Relaxed structures from a DFT study of SiCl4 adsorbed on bare 4H-SiC(11-20)

They can include metastable forms and reference structures, such as a clean host or a free molecule. Learned potentials proposed many of the starting structures, and made any amorphous part.

A slab (C56Cl4Si57), relaxed in r2SCAN+rVV10 with the first 48 atoms held:
117
Lattice="10.6518 0 0 0 10.0683 0 0 0 30" pbc="T T F"
C 5.322 3.176 5
C 10.648 3.176 5
C 0.009 8.21 5
C 5.334 8.21 5
C 3.58 0.685 5.093
C 8.906 0.686 5.093
C 1.751 5.72 5.093
C 7.077 5.72 5.093
Si 0.177 4.915 5.233
Si 5.503 4.915 5.233
Si 5.154 9.95 5.233
Si 10.48 9.95 5.233
Si 3.742 2.418 5.278
Si 9.068 2.418 5.278
Si 1.589 7.452 5.278
Si 6.915 7.453 5.278
Si 2.654 0.008 6.533
Si 7.98 0.009 6.532
C 0.896 0.635 6.545
C 6.222 0.635 6.545
Si 0.884 2.519 6.497
Si 6.21 2.519 6.497
Si 2.677 5.043 6.533
Si 8.003 5.043 6.533
C 4.435 5.669 6.545
C 9.761 5.669 6.545
Si 4.447 7.553 6.497
Si 9.773 7.553 6.497
C 2.646 3.164 6.559
C 7.971 3.164 6.558
C 2.685 8.198 6.559
C 8.011 8.198 6.559
C 3.536 0.614 8.109
C 8.862 0.615 8.109
Si 3.553 2.506 8.117
Si 8.879 2.507 8.117
C 0.009 3.133 8.095
C 5.335 3.133 8.095
Si 0.018 5.021 8.114
Si 5.344 5.021 8.114
C 1.795 5.648 8.109
C 7.121 5.649 8.109
Si 1.778 7.54 8.117
Si 7.104 7.542 8.118
C 5.322 8.167 8.096
C 10.648 8.167 8.095
Si 5.313 10.055 8.114
Si 10.639 10.055 8.114
C 0.885 0.616 9.648
C 6.212 0.617 9.644
Si 0.883 2.51 9.645
Si 6.209 2.512 9.644
C 2.659 3.143 9.644
C 7.985 3.144 9.644
Si 2.668 5.03 9.645
Si 7.994 5.031 9.645
C 4.445 5.651 9.645
C 9.771 5.652 9.645
Si 4.447 7.546 9.645
Si 9.776 7.548 9.646
C 2.671 8.177 9.647
C 7.998 8.178 9.645
Si 2.661 10.064 9.645
Si 7.99 10.065 9.645
C 3.534 0.612 11.182
C 8.865 0.615 11.178
Si 3.551 2.505 11.171
Si 8.88 2.506 11.171
C 0.009 3.132 11.195
C 5.333 3.133 11.193
Si 0.019 5.021 11.175
Si 5.343 5.021 11.174
C 1.795 5.648 11.181
C 7.12 5.649 11.18
Si 1.778 7.541 11.177
Si 7.104 7.541 11.172
C 5.321 8.167 11.195
C 10.65 8.168 11.194
Si 5.312 10.055 11.173
Si 10.642 10.057 11.187
C 6.229 0.635 12.737
C 2.644 3.163 12.73
C 7.97 3.165 12.727
C 4.433 5.669 12.745
C 9.76 5.669 12.743
C 2.682 8.194 12.744
C 8.013 8.198 12.727
Si 2.651 0.007 12.76
Si 7.987 0.01 12.753
C 0.892 0.629 12.761
Si 0.882 2.513 12.792
Si 6.211 2.519 12.788
Si 2.673 5.042 12.76
Si 8.004 5.043 12.756
Si 4.445 7.553 12.793
Si 9.777 7.556 12.792
Si 3.749 2.422 14.002
Si 9.056 2.412 14.01
Si 1.584 7.446 14.029
Si 6.921 7.455 14.007
Si 5.166 9.953 14.046
Si 0.176 4.914 14.051
Si 5.505 4.917 14.052
Si 10.496 9.959 14.118
C 3.595 0.691 14.189
C 8.901 0.68 14.192
C 1.751 5.708 14.204
C 7.078 5.723 14.198
C 5.327 3.179 14.289
C 10.638 3.174 14.288
C 0.001 8.202 14.291
C 5.34 8.213 14.291
Cl 0.804 0.811 16.357
Cl 2.804 8.231 16.601
Si 1.317 9.253 17.528
Cl 10.365 8.102 17.884
Cl 2.033 10.021 19.25

A slab (C56Cl4Si57), relaxed in r2SCAN+rVV10 with the first 48 atoms held:
117
Lattice="10.6518 0 0 0 10.0683 0 0 0 30" pbc="T T F"
C 5.322 3.176 5
C 10.648 3.176 5
C 0.009 8.21 5
C 5.334 8.21 5
C 3.58 0.685 5.093
C 8.906 0.686 5.093
C 1.751 5.72 5.093
C 7.077 5.72 5.093
Si 0.177 4.915 5.233
Si 5.503 4.915 5.233
Si 5.154 9.95 5.233
Si 10.48 9.95 5.233
Si 3.742 2.418 5.278
Si 9.068 2.418 5.278
Si 1.589 7.452 5.278
Si 6.915 7.453 5.278
Si 2.654 0.008 6.533
Si 7.98 0.009 6.532
C 0.896 0.635 6.545
C 6.222 0.635 6.545
Si 0.884 2.519 6.497
Si 6.21 2.519 6.497
Si 2.677 5.043 6.533
Si 8.003 5.043 6.533
C 4.435 5.669 6.545
C 9.761 5.669 6.545
Si 4.447 7.553 6.497
Si 9.773 7.553 6.497
C 2.646 3.164 6.559
C 7.971 3.164 6.558
C 2.685 8.198 6.559
C 8.011 8.198 6.559
C 3.536 0.614 8.109
C 8.862 0.615 8.109
Si 3.553 2.506 8.117
Si 8.879 2.507 8.117
C 0.009 3.133 8.095
C 5.335 3.133 8.095
Si 0.018 5.021 8.114
Si 5.344 5.021 8.114
C 1.795 5.648 8.109
C 7.121 5.649 8.109
Si 1.778 7.54 8.117
Si 7.104 7.542 8.118
C 5.322 8.167 8.096
C 10.648 8.167 8.095
Si 5.313 10.055 8.114
Si 10.639 10.055 8.114
C 0.886 0.617 9.645
C 6.211 0.617 9.647
Si 0.883 2.512 9.644
Si 6.208 2.511 9.645
C 2.659 3.143 9.645
C 7.985 3.144 9.645
Si 2.668 5.03 9.645
Si 7.994 5.031 9.645
C 4.446 5.651 9.645
C 9.771 5.651 9.645
Si 4.449 7.547 9.645
Si 9.773 7.546 9.645
C 2.671 8.177 9.644
C 7.997 8.178 9.648
Si 2.664 10.064 9.645
Si 7.988 10.064 9.645
C 3.539 0.615 11.18
C 8.861 0.613 11.182
Si 3.554 2.506 11.171
Si 8.878 2.506 11.172
C 0.007 3.133 11.194
C 5.335 3.132 11.194
Si 0.017 5.022 11.175
Si 5.344 5.021 11.175
C 1.794 5.649 11.18
C 7.121 5.648 11.182
Si 1.777 7.541 11.171
Si 7.104 7.541 11.177
C 5.323 8.168 11.192
C 10.646 8.167 11.195
Si 5.316 10.056 11.184
Si 10.639 10.055 11.174
C 0.902 0.636 12.741
C 2.643 3.165 12.728
C 7.97 3.163 12.732
C 4.433 5.671 12.741
C 9.759 5.669 12.746
C 2.686 8.199 12.726
C 8.007 8.195 12.743
Si 2.661 0.01 12.757
Si 7.979 0.007 12.759
C 6.22 0.63 12.759
Si 0.885 2.519 12.79
Si 6.208 2.515 12.795
Si 2.678 5.043 12.755
Si 7.999 5.043 12.761
Si 4.448 7.555 12.788
Si 9.771 7.552 12.795
Si 3.735 2.417 14.009
Si 9.073 2.419 14.005
Si 1.595 7.454 14.007
Si 6.907 7.451 14.028
Si 10.489 9.951 14.048
Si 0.178 4.916 14.053
Si 5.501 4.92 14.052
Si 5.166 9.948 14.098
C 3.582 0.684 14.197
C 8.915 0.686 14.194
C 1.751 5.721 14.197
C 7.078 5.713 14.205
C -0.001 3.176 14.291
C 5.312 3.182 14.282
C 0.016 8.213 14.287
C 5.321 8.199 14.289
Cl 6.185 0.867 16.488
Cl 8.034 8.126 16.686
Si 7.564 9.884 17.581
Cl 9.213 0.947 17.817
Cl 6.744 9.495 19.384

A slab (C56Cl4Si57), relaxed in r2SCAN+rVV10 with the first 48 atoms held:
117
Lattice="10.6518 0 0 0 10.0683 0 0 0 30" pbc="T T F"
C 5.322 3.176 5
C 10.648 3.176 5
C 0.009 8.21 5
C 5.334 8.21 5
C 3.58 0.685 5.093
C 8.906 0.686 5.093
C 1.751 5.72 5.093
C 7.077 5.72 5.093
Si 0.177 4.915 5.233
Si 5.503 4.915 5.233
Si 5.154 9.95 5.233
Si 10.48 9.95 5.233
Si 3.742 2.418 5.278
Si 9.068 2.418 5.278
Si 1.589 7.452 5.278
Si 6.915 7.453 5.278
Si 2.654 0.008 6.533
Si 7.98 0.009 6.532
C 0.896 0.635 6.545
C 6.222 0.635 6.545
Si 0.884 2.519 6.497
Si 6.21 2.519 6.497
Si 2.677 5.043 6.533
Si 8.003 5.043 6.533
C 4.435 5.669 6.545
C 9.761 5.669 6.545
Si 4.447 7.553 6.497
Si 9.773 7.553 6.497
C 2.646 3.164 6.559
C 7.971 3.164 6.558
C 2.685 8.198 6.559
C 8.011 8.198 6.559
C 3.536 0.614 8.109
C 8.862 0.615 8.109
Si 3.553 2.506 8.117
Si 8.879 2.507 8.117
C 0.009 3.133 8.095
C 5.335 3.133 8.095
Si 0.018 5.021 8.114
Si 5.344 5.021 8.114
C 1.795 5.648 8.109
C 7.121 5.649 8.109
Si 1.778 7.54 8.117
Si 7.104 7.542 8.118
C 5.322 8.167 8.096
C 10.648 8.167 8.095
Si 5.313 10.055 8.114
Si 10.639 10.055 8.114
C 0.886 0.617 9.645
C 6.211 0.616 9.647
Si 0.882 2.511 9.645
Si 6.209 2.511 9.644
C 2.659 3.143 9.645
C 7.985 3.143 9.646
Si 2.668 5.03 9.645
Si 7.994 5.03 9.645
C 4.445 5.651 9.644
C 9.771 5.651 9.645
Si 4.449 7.547 9.645
Si 9.774 7.546 9.645
C 2.671 8.177 9.645
C 7.998 8.178 9.646
Si 2.664 10.064 9.646
Si 7.988 10.065 9.645
C 3.539 0.614 11.18
C 8.861 0.614 11.181
Si 3.554 2.506 11.171
Si 8.878 2.506 11.175
C 0.008 3.133 11.194
C 5.335 3.132 11.193
Si 0.018 5.021 11.175
Si 5.345 5.021 11.173
C 1.794 5.649 11.18
C 7.121 5.648 11.181
Si 1.777 7.541 11.172
Si 7.104 7.541 11.173
C 5.323 8.168 11.194
C 10.647 8.167 11.195
Si 5.315 10.056 11.184
Si 10.639 10.056 11.175
C 0.901 0.634 12.742
C 2.644 3.165 12.728
C 7.972 3.162 12.737
C 4.433 5.669 12.74
C 9.76 5.668 12.746
C 2.686 8.198 12.73
C 8.01 8.196 12.734
Si 2.659 0.01 12.758
Si 7.981 0.008 12.76
C 6.22 0.632 12.757
Si 0.884 2.518 12.791
Si 6.21 2.516 12.791
Si 2.677 5.043 12.755
Si 8.002 5.041 12.758
Si 4.449 7.554 12.791
Si 9.772 7.552 12.795
Si 3.735 2.417 14.009
Si 9.07 2.417 14.017
Si 5.498 4.915 14.049
Si 1.592 7.452 14.01
Si 6.907 7.452 14.011
Si 0.18 4.914 14.054
Si 10.485 9.949 14.051
Si 5.166 9.961 14.1
C 3.579 0.686 14.198
C 8.915 0.683 14.193
C 1.753 5.719 14.198
C 7.072 5.719 14.196
C 5.317 3.175 14.287
C 10.651 3.176 14.292
C 0.011 8.209 14.29
C 5.327 8.207 14.289
Cl 6.278 0.353 16.539
Cl 7.861 3.326 16.761
Si 6.443 2.127 17.567
Cl 4.658 3.046 17.702
Cl 7.053 1.601 19.421

A slab (C56Cl4Si57), relaxed in r2SCAN+rVV10 with the first 48 atoms held:
117
Lattice="10.6518 0 0 0 10.0683 0 0 0 30" pbc="T T F"
C 5.322 3.176 5
C 10.648 3.176 5
C 0.009 8.21 5
C 5.334 8.21 5
C 3.58 0.685 5.093
C 8.906 0.686 5.093
C 1.751 5.72 5.093
C 7.077 5.72 5.093
Si 0.177 4.915 5.233
Si 5.503 4.915 5.233
Si 5.154 9.95 5.233
Si 10.48 9.95 5.233
Si 3.742 2.418 5.278
Si 9.068 2.418 5.278
Si 1.589 7.452 5.278
Si 6.915 7.453 5.278
Si 2.654 0.008 6.533
Si 7.98 0.009 6.532
C 0.896 0.635 6.545
C 6.222 0.635 6.545
Si 0.884 2.519 6.497
Si 6.21 2.519 6.497
Si 2.677 5.043 6.533
Si 8.003 5.043 6.533
C 4.435 5.669 6.545
C 9.761 5.669 6.545
Si 4.447 7.553 6.497
Si 9.773 7.553 6.497
C 2.646 3.164 6.559
C 7.971 3.164 6.558
C 2.685 8.198 6.559
C 8.011 8.198 6.559
C 3.536 0.614 8.109
C 8.862 0.615 8.109
Si 3.553 2.506 8.117
Si 8.879 2.507 8.117
C 0.009 3.133 8.095
C 5.335 3.133 8.095
Si 0.018 5.021 8.114
Si 5.344 5.021 8.114
C 1.795 5.648 8.109
C 7.121 5.649 8.109
Si 1.778 7.54 8.117
Si 7.104 7.542 8.118
C 5.322 8.167 8.096
C 10.648 8.167 8.095
Si 5.313 10.055 8.114
Si 10.639 10.055 8.114
Si 7.994 -0.001 9.646
C 6.215 0.617 9.643
Si 0.881 2.509 9.642
Si 6.21 2.513 9.643
C 2.658 3.142 9.641
C 7.986 3.144 9.643
Si 2.666 5.027 9.642
Si 7.995 5.03 9.643
C 4.443 5.651 9.643
C 9.773 5.652 9.648
Si 4.447 7.545 9.643
C 2.67 8.177 9.646
Si 2.66 10.066 9.644
C 0.883 0.612 9.651
Si 9.773 7.545 9.652
C 7.998 8.179 9.651
Si 10.646 0.002 11.207
C 3.539 0.614 11.174
C 8.869 0.615 11.175
Si 3.553 2.506 11.168
Si 8.879 2.507 11.173
C 0.009 3.129 11.184
C 5.333 3.133 11.191
Si 0.012 5.017 11.184
Si 5.341 5.021 11.172
C 1.788 5.647 11.174
C 7.117 5.651 11.175
Si 1.78 7.534 11.171
Si 7.102 7.541 11.177
C 0.007 8.176 11.223
C 5.32 8.17 11.195
Si 5.318 10.061 11.174
C 6.241 0.635 12.736
C 2.642 3.16 12.72
C 7.967 3.168 12.724
Si 2.669 5.034 12.74
Si 7.996 5.043 12.749
C 4.421 5.671 12.737
C 9.76 5.67 12.747
C 2.68 8.209 12.722
C 8.014 8.204 12.746
Si 2.656 0.025 12.752
Si 8.007 0.023 12.759
C 0.892 0.609 12.762
Si 0.877 2.507 12.783
Si 6.211 2.52 12.79
Si 9.751 7.537 12.756
Si 4.448 7.554 12.788
Si 3.744 2.425 14.001
Si 9.052 2.416 14.021
Si 5.493 4.918 14.043
Si 1.675 7.433 14.025
Si 6.897 7.461 14.017
Si 5.168 9.958 14.041
Si 0.12 4.915 14.132
C 3.606 0.696 14.168
C 8.921 0.683 14.177
C 10.641 3.168 14.24
C 1.73 5.712 14.164
C 7.057 5.73 14.173
Si 10.606 0.065 14.306
C 5.322 3.183 14.285
C 5.319 8.217 14.285
C 0.021 8.21 14.373
Si 10.11 7.67 16.028
Cl 0.838 0.618 16.093
Cl 9.722 5.56 16.083
Cl 8.303 8.425 16.599
Cl 0.774 7.766 17.562
